Relaxed point defects in AlNi4Fe3Cu8S16 (P-4)

Each is one defect in a periodic cell, named by the atoms that it adds and removes. Nearby atoms may have rearranged, and its site needn't be the most stable one. Unless it was free, the lattice is the bulk crystal's, which may come from another functional.

One Cu vacancy (Al8Cu63Fe24Ni32S128), relaxed in r2SCAN:
255
Lattice="0 10.4574 0 10.4574 0 0 0 0 -41.043" pbc="T T T"
Al 0.001 0 -41.033
Al 5.229 0 -41.033
Cu 2.614 2.614 -41.032
Cu 7.843 2.614 -41.033
Al 0 5.229 -41.033
Al 5.228 5.229 -41.033
Cu 2.614 7.843 -41.032
Cu 7.843 7.843 -41.033
S 1.263 1.342 -39.717
S 6.492 1.342 -39.717
S 3.966 3.887 -39.717
S 9.194 3.887 -39.717
S 1.263 6.57 -39.717
S 6.492 6.571 -39.718
S 3.965 9.116 -39.717
S 9.194 9.115 -39.718
Cu 2.616 0.002 -38.469
Cu 7.845 0.001 -38.47
Cu 2.613 5.227 -38.469
Cu 7.841 5.228 -38.47
Ni 0 2.615 -38.387
Ni 5.229 2.614 -38.387
Ni 0.001 7.844 -38.388
Ni 5.228 7.842 -38.388
S 3.905 1.344 -37.189
S 9.135 1.342 -37.19
S 1.324 3.884 -37.189
S 6.551 3.886 -37.19
S 3.902 6.572 -37.193
S 9.134 6.571 -37.194
S 1.326 9.114 -37.193
S 6.553 9.115 -37.194
Ni 2.614 2.614 -35.951
Ni 7.843 2.614 -35.959
Ni 2.614 7.843 -35.955
Ni 7.843 7.843 -35.959
Cu 0.008 0.005 -35.936
Cu 5.231 -0.001 -35.935
Cu 5.221 5.224 -35.936
Cu 10.455 5.229 -35.935
S 1.35 1.335 -34.679
S 6.572 1.343 -34.686
S 3.879 3.894 -34.679
S 9.115 3.886 -34.686
S 1.348 6.564 -34.689
S 6.573 6.563 -34.695
S 3.88 9.123 -34.689
S 9.113 9.123 -34.695
Fe 2.632 0.013 -33.374
Fe 7.844 0.002 -33.406
Cu 0.027 2.637 -33.363
Cu 5.201 2.592 -33.363
Fe 2.596 5.215 -33.374
Fe 7.842 5.227 -33.406
Cu 0.001 7.846 -33.391
Cu 5.228 7.84 -33.391
S 3.905 1.267 -32.076
S 9.15 1.281 -32.093
S 6.536 3.948 -32.093
S 1.324 3.961 -32.076
S 3.92 6.51 -32.082
S 9.142 6.511 -32.091
S 1.309 9.177 -32.082
S 6.544 9.175 -32.091
Fe 0.015 0.021 -30.76
Fe 5.208 0.015 -30.804
Cu 7.843 2.614 -30.789
Fe 0.021 5.213 -30.804
Fe 5.213 5.208 -30.76
Cu 2.614 7.843 -30.775
Cu 7.843 7.843 -30.782
S 1.267 1.324 -29.488
S 6.51 1.309 -29.483
S 3.961 3.905 -29.488
S 9.177 3.92 -29.483
S 1.281 6.536 -29.471
S 6.511 6.544 -29.473
S 3.948 9.15 -29.471
S 9.175 9.142 -29.473
Cu 2.592 0.027 -28.201
Cu 7.84 0.001 -28.174
Fe 0.013 2.596 -28.19
Fe 5.215 2.632 -28.19
Cu 2.637 5.201 -28.201
Cu 7.846 5.228 -28.174
Fe 0.002 7.842 -28.158
Fe 5.227 7.844 -28.158
S 3.894 1.35 -26.885
S 9.123 1.348 -26.876
S 1.335 3.879 -26.885
S 6.564 3.88 -26.876
S 3.886 6.572 -26.878
S 9.123 6.573 -26.87
S 1.343 9.115 -26.878
S 6.563 9.113 -26.87
Cu 5.224 0.008 -25.628
Ni 2.614 2.614 -25.614
Ni 7.843 2.614 -25.61
Cu 0.005 5.221 -25.628
Cu 5.229 5.231 -25.629
Ni 2.614 7.843 -25.606
Ni 7.843 7.843 -25.605
Cu -0.001 10.455 -25.629
S 1.344 1.324 -24.375
S 6.572 1.326 -24.372
S 3.884 3.905 -24.375
S 9.114 3.902 -24.372
S 1.342 6.551 -24.374
S 6.571 6.553 -24.371
S 3.886 9.135 -24.374
S 9.115 9.134 -24.371
Ni 2.614 0 -23.177
Ni 7.842 0.001 -23.177
Ni 2.615 5.229 -23.177
Ni 7.844 5.228 -23.177
Cu 0.002 2.613 -23.096
Cu 5.227 2.616 -23.096
Cu 0.001 7.841 -23.094
Cu 5.228 7.845 -23.094
S 3.887 1.263 -21.848
S 9.116 1.263 -21.847
S 1.342 3.966 -21.848
S 6.57 3.965 -21.847
S 3.887 6.492 -21.847
S 9.115 6.492 -21.847
S 1.342 9.194 -21.847
S 6.571 9.194 -21.847
Al 0 0 -20.532
Al 5.229 0.001 -20.532
Cu 2.614 2.614 -20.532
Cu 7.843 2.614 -20.532
Al 0 5.228 -20.532
Al 5.229 5.229 -20.532
Cu 2.614 7.843 -20.531
Cu 7.843 7.843 -20.531
S 1.263 1.342 -19.216
S 6.492 1.342 -19.216
S 3.965 3.886 -19.216
S 9.194 3.886 -19.216
S 1.263 6.571 -19.216
S 6.492 6.571 -19.216
S 3.966 9.116 -19.216
S 9.195 9.115 -19.216
Cu 2.614 0 -17.969
Cu 7.843 0 -17.969
Cu 2.614 5.228 -17.969
Cu 7.843 5.229 -17.969
Ni 0 2.614 -17.886
Ni 5.229 2.614 -17.886
Ni 0 7.843 -17.886
Ni 5.228 7.843 -17.886
S 3.905 1.342 -16.691
S 9.134 1.341 -16.691
S 1.324 3.887 -16.691
S 6.553 3.887 -16.691
S 3.905 6.57 -16.691
S 9.133 6.57 -16.691
S 1.324 9.116 -16.691
S 6.553 9.116 -16.691
Ni 2.614 2.614 -15.457
Ni 7.843 2.614 -15.458
Ni 2.614 7.843 -15.458
Ni 7.843 7.843 -15.458
Cu 0 0 -15.434
Cu 5.229 0 -15.434
Cu 0 5.229 -15.434
Cu 5.229 5.229 -15.434
S 1.346 1.336 -14.182
S 6.575 1.336 -14.183
S 3.882 3.893 -14.182
S 9.111 3.893 -14.183
S 1.347 6.564 -14.183
S 6.575 6.564 -14.183
S 3.882 9.122 -14.183
S 9.111 9.122 -14.183
Fe 2.614 0 -12.894
Fe 7.843 0 -12.894
Cu 0 2.614 -12.88
Cu 5.229 2.614 -12.88
Fe 2.614 5.229 -12.894
Fe 7.843 5.229 -12.894
Cu 0 7.843 -12.88
Cu 5.229 7.843 -12.88
S 3.917 1.282 -11.572
S 9.146 1.282 -11.572
S 1.312 3.947 -11.572
S 6.54 3.947 -11.572
S 3.917 6.51 -11.572
S 9.146 6.51 -11.572
S 1.312 9.176 -11.572
S 6.54 9.176 -11.572
Fe 0 0 -10.261
Fe 5.229 0 -10.261
Cu 2.614 2.614 -10.261
Cu 7.843 2.614 -10.261
Fe 0 5.229 -10.261
Fe 5.229 5.229 -10.261
Cu 2.614 7.843 -10.261
Cu 7.843 7.843 -10.261
S 1.282 1.312 -8.949
S 6.51 1.312 -8.949
S 3.947 3.917 -8.949
S 9.176 3.917 -8.949
S 1.282 6.54 -8.949
S 6.51 6.54 -8.949
S 3.947 9.146 -8.949
S 9.176 9.146 -8.949
Cu 2.614 0 -7.642
Cu 7.843 0 -7.642
Fe 0 2.614 -7.628
Fe 5.229 2.614 -7.628
Cu 2.614 5.229 -7.642
Cu 7.843 5.229 -7.642
Fe 0 7.843 -7.627
Fe 5.229 7.843 -7.627
S 3.893 1.346 -6.339
S 9.122 1.347 -6.339
S 1.336 3.882 -6.339
S 6.564 3.882 -6.339
S 3.893 6.575 -6.339
S 9.122 6.575 -6.339
S 1.336 9.111 -6.339
S 6.564 9.111 -6.339
Cu 0 0 -5.088
Cu 5.229 0 -5.088
Ni 2.614 2.614 -5.064
Ni 7.843 2.614 -5.064
Cu 0 5.229 -5.088
Cu 5.229 5.229 -5.088
Ni 2.614 7.843 -5.064
Ni 7.843 7.843 -5.064
S 1.342 1.324 -3.831
S 6.57 1.324 -3.831
S 3.887 3.905 -3.831
S 9.116 3.905 -3.831
S 1.341 6.553 -3.831
S 6.57 6.553 -3.83
S 3.887 9.134 -3.831
S 9.116 9.133 -3.83
Ni 2.614 0 -2.636
Ni 7.843 0 -2.636
Cu 0 2.614 -2.553
Cu 5.228 2.614 -2.553
Ni 2.614 5.229 -2.636
Ni 7.843 5.228 -2.636
Cu 0 7.843 -2.553
Cu 5.229 7.843 -2.553
S 3.886 1.263 -1.305
S 9.116 1.263 -1.305
S 1.342 3.965 -1.305
S 6.571 3.966 -1.305
S 3.886 6.492 -1.305
S 9.115 6.492 -1.305
S 1.342 9.194 -1.305
S 6.571 9.195 -1.305
